Relaxed structures: BaTlO6I

In BaTlO6I, every Ba atom was replaced by Ca or Sr. Each began in the structure of BaTlO6I, and the atoms and the lattice relaxed within its symmetry.

BaTlO6I (P312), relaxed in PBEsol+D3 (SIESTA):
{"group": "P312", "cell": {"a": 5.643, "c": 5.513}, "sites": [["Ba", "1f", "2/3", "1/3", 0.5], ["I", "1a", 0, 0, 0], ["O", "6l", 0.0216, 0.2913, 0.7916], ["Tl", "1c", "1/3", "2/3", 0]]}

CaTlO6I (P312), relaxed in r2SCAN+D3(BJ)-ATM (our DFT code):
{"group": "P312", "cell": {"a": 5.466, "c": 4.865}, "sites": [["Ca", "1f", "2/3", "1/3", 0.5], ["I", "1a", 0, 0, 0], ["O", "6l", 0.0025, 0.2848, 0.7778], ["Tl", "1c", "1/3", "2/3", 0]]}

CaTlO6I (P312), relaxed in PBEsol+D3 (SIESTA):
{"group": "P312", "cell": {"a": 5.548, "c": 4.816}, "sites": [["Ca", "1f", "2/3", "1/3", 0.5], ["I", "1a", 0, 0, 0], ["O", "6l", 0.006, 0.2917, 0.7669], ["Tl", "1c", "1/3", "2/3", 0]]}

SrTlO6I (P312), relaxed in r2SCAN+D3(BJ)-ATM (our DFT code):
{"group": "P312", "cell": {"a": 5.522, "c": 5.178}, "sites": [["I", "1a", 0, 0, 0], ["O", "6l", 0.0106, 0.2847, 0.7894], ["Sr", "1f", "2/3", "1/3", 0.5], ["Tl", "1c", "1/3", "2/3", 0]]}

SrTlO6I (P312), relaxed in PBEsol+D3 (SIESTA):
{"group": "P312", "cell": {"a": 5.597, "c": 5.159}, "sites": [["I", "1a", 0, 0, 0], ["O", "6l", 0.0143, 0.2914, 0.7798], ["Sr", "1f", "2/3", "1/3", 0.5], ["Tl", "1c", "1/3", "2/3", 0]]}

CaTlO6I (P312), held on the lattice of BaTlO6I, relaxed in r2SCAN (our DFT code):
{"group": "P312", "cell": {"a": 5.574, "c": 5.606}, "sites": [["Ca", "1f", "2/3", "1/3", 0.5], ["I", "1a", 0, 0, 0], ["O", "6l", 0.0057, 0.2832, 0.8023], ["Tl", "1c", "1/3", "2/3", 0]]}

CaTlO6I (P312), held on the lattice of BaTlO6I, relaxed in r2SCAN+D3(BJ)-ATM (our DFT code):
{"group": "P312", "cell": {"a": 5.566, "c": 5.573}, "sites": [["Ca", "1f", "2/3", "1/3", 0.5], ["I", "1a", 0, 0, 0], ["O", "6l", 0.0054, 0.2833, 0.8013], ["Tl", "1c", "1/3", "2/3", 0]]}

CaTlO6I (P312), held on the lattice of BaTlO6I, relaxed in PBEsol+D3 (SIESTA):
{"group": "P312", "cell": {"a": 5.643, "c": 5.513}, "sites": [["Ca", "1f", "2/3", "1/3", 0.5], ["I", "1a", 0, 0, 0], ["O", "6l", 0.008, 0.2904, 0.7912], ["Tl", "1c", "1/3", "2/3", 0]]}
